Relaxed structures from a DFT study of the aqueous cleavage of the Si-N bond of Si(OSiH3)(NH2)2-NHSiH3 (a cluster model of silicon oxynitride) by OH⁻; 3 further explicit waters

They can include metastable forms and fragments. Learned potentials proposed many of the starting structures.

The reactants' complex (18 H, 3 N, 5 O and 3 Si atoms, charge -1, singlet), relaxed in B3LYP-D4 in a continuum of water:
29
pbc="F F F"
N 1.115 -1.52 0.666
Si -0.186 -1.09 -0.377
N 0.408 -1.345 -1.973
O -1.57 -1.955 -0.108
Si -2.339 -3.008 0.887
N -0.682 0.52 -0.111
Si -2.222 1.067 0.44
O 3.169 0.556 0.404
O 1.602 1.206 -2.755
O 0.813 2.867 2.104
O 1.527 2.505 -0.398
H 1.579 -2.416 0.508
H 0.962 -1.399 1.667
H 1.104 -2.08 -2.103
H -0.283 -1.41 -2.721
H -2.187 -4.392 0.373
H -1.772 -2.936 2.257
H -3.777 -2.656 0.927
H 0.021 1.257 -0.262
H -2.125 2.526 0.695
H -3.309 0.839 -0.551
H -2.643 0.391 1.696
H 2.52 -0.179 0.482
H 1.236 0.322 -2.525
H 1.574 1.707 -1.887
H -0.1 3.187 2.075
H 1.071 2.736 1.131
H 1.885 3.369 -0.647
H 2.609 1.332 0.102

The products' complex (18 H, 3 N, 5 O and 3 Si atoms, charge -1, singlet), relaxed in B3LYP-D4 in a continuum of water:
29
pbc="F F F"
N -1.327 -1.979 -0.769
Si -1.514 -0.446 0.043
N -3.175 -0.174 0.434
O -1.01 0.612 -1.149
Si -1.083 2.173 -1.627
N 2.21 -0.149 0.435
Si 2.734 1.1 -0.64
O -0.613 -0.324 1.35
O 0.475 -2.596 2.209
O -0.138 2.092 2.289
O 1.434 -2.671 -0.675
H -1.628 -2 -1.744
H -1.75 -2.778 -0.294
H -3.398 0.564 1.1
H -3.87 -0.186 -0.311
H -0.206 3.027 -0.786
H -2.473 2.692 -1.532
H -0.63 2.263 -3.036
H 2.829 -0.35 1.222
H 1.941 1.028 -1.891
H 2.603 2.488 -0.111
H 4.167 0.867 -0.948
H 1.237 -0.112 0.778
H 0.911 -2.891 1.389
H 0.046 -1.735 1.927
H 0.254 2.581 1.551
H -0.322 1.174 1.919
H 1.829 -1.819 -0.364
H 0.469 -2.45 -0.767

An intermediate (18 H, 3 N, 5 O and 3 Si atoms, charge -1, singlet), relaxed in B3LYP-D4 in a continuum of water:
29
pbc="F F F"
N 2.098 1.299 -0.296
Si 0.085 0.491 0.125
N -0.458 1.836 -0.879
O -1.559 0.01 0.526
Si -2.245 -1.457 0.37
N 0.476 0.776 1.808
Si -0.635 0.618 3.109
O 0.598 -0.866 -0.588
O -0.582 0.956 -3.552
O -0.026 -1.717 -2.913
O 2.564 -2.106 0.548
H 2.311 2.244 0.037
H 2.252 1.294 -1.306
H 0.132 2.664 -0.937
H -1.413 2.135 -0.684
H -1.484 -2.548 1.036
H -3.589 -1.404 1.009
H -2.449 -1.85 -1.052
H 1.403 1.106 2.062
H -1.808 1.532 3.04
H -1.171 -0.756 3.307
H 0.106 0.969 4.356
H 2.801 0.673 0.103
H -0.541 1.288 -2.611
H -0.413 -0.008 -3.451
H -0.862 -2.198 -2.82
H 0.195 -1.385 -1.963
H 2.431 -1.987 1.5
H 1.783 -1.61 0.116

An intermediate (18 H, 3 N, 5 O and 3 Si atoms, charge -1, singlet), relaxed in B3LYP-D4 in a continuum of water:
29
pbc="F F F"
N 0.735 -0.711 1.509
Si 0.009 0.436 0.362
N 0.726 0.614 -1.246
O -1.081 -0.856 -0.265
Si -1.124 -2.359 -0.84
N -1.447 1.322 0.779
Si -3.04 0.775 0.45
O 2.975 -1.71 0.261
O -1.103 2.035 -2.777
O 3.714 1.038 0.663
O 1.091 1.765 0.923
H 0.142 -1.483 1.809
H 1.183 -0.306 2.33
H 1.625 1.09 -1.293
H 0.77 -0.226 -1.82
H -0.78 -3.378 0.196
H -2.492 -2.673 -1.337
H -0.174 -2.557 -1.975
H -1.351 2.26 1.16
H -3.462 -0.462 1.161
H -3.957 1.852 0.939
H -3.374 0.599 -0.992
H 3.388 -2.335 0.875
H -0.444 1.537 -2.203
H -1.966 1.685 -2.507
H 2.777 1.342 0.781
H 3.619 0.076 0.503
H 0.914 2.043 1.832
H 2.126 -1.415 0.722

An intermediate (18 H, 3 N, 5 O and 3 Si atoms, charge -1, singlet), relaxed in B3LYP-D4 in a continuum of water:
29
pbc="F F F"
N 1.387 -0.73 0.196
Si -0.113 -0.435 -0.668
N -0.171 -0.291 -2.389
O -0.573 -2.121 -0.667
Si -0.134 -3.539 -1.318
N 0.287 1.554 -0.566
Si -1.076 2.673 -0.824
O -0.859 1.147 2.81
O 0.764 -1.158 2.931
O 1.21 2.381 1.866
O -1.459 -0.017 0.286
H 1.829 -1.631 0.018
H 2.106 -0.01 0.193
H -0.036 0.567 -2.913
H -0.53 -1.036 -2.976
H 1.326 -3.795 -1.151
H -0.432 -3.596 -2.777
H -0.877 -4.641 -0.654
H 1.042 1.758 -1.231
H -1.749 2.919 0.465
H -0.528 3.954 -1.338
H -2.022 2.131 -1.821
H -0.032 1.661 2.484
H 0.162 -0.395 3.083
H 1.009 -1.035 1.975
H 2 1.904 2.159
H 0.701 1.805 0.394
H -1.205 0.76 1.978
H -2.026 -0.783 0.455
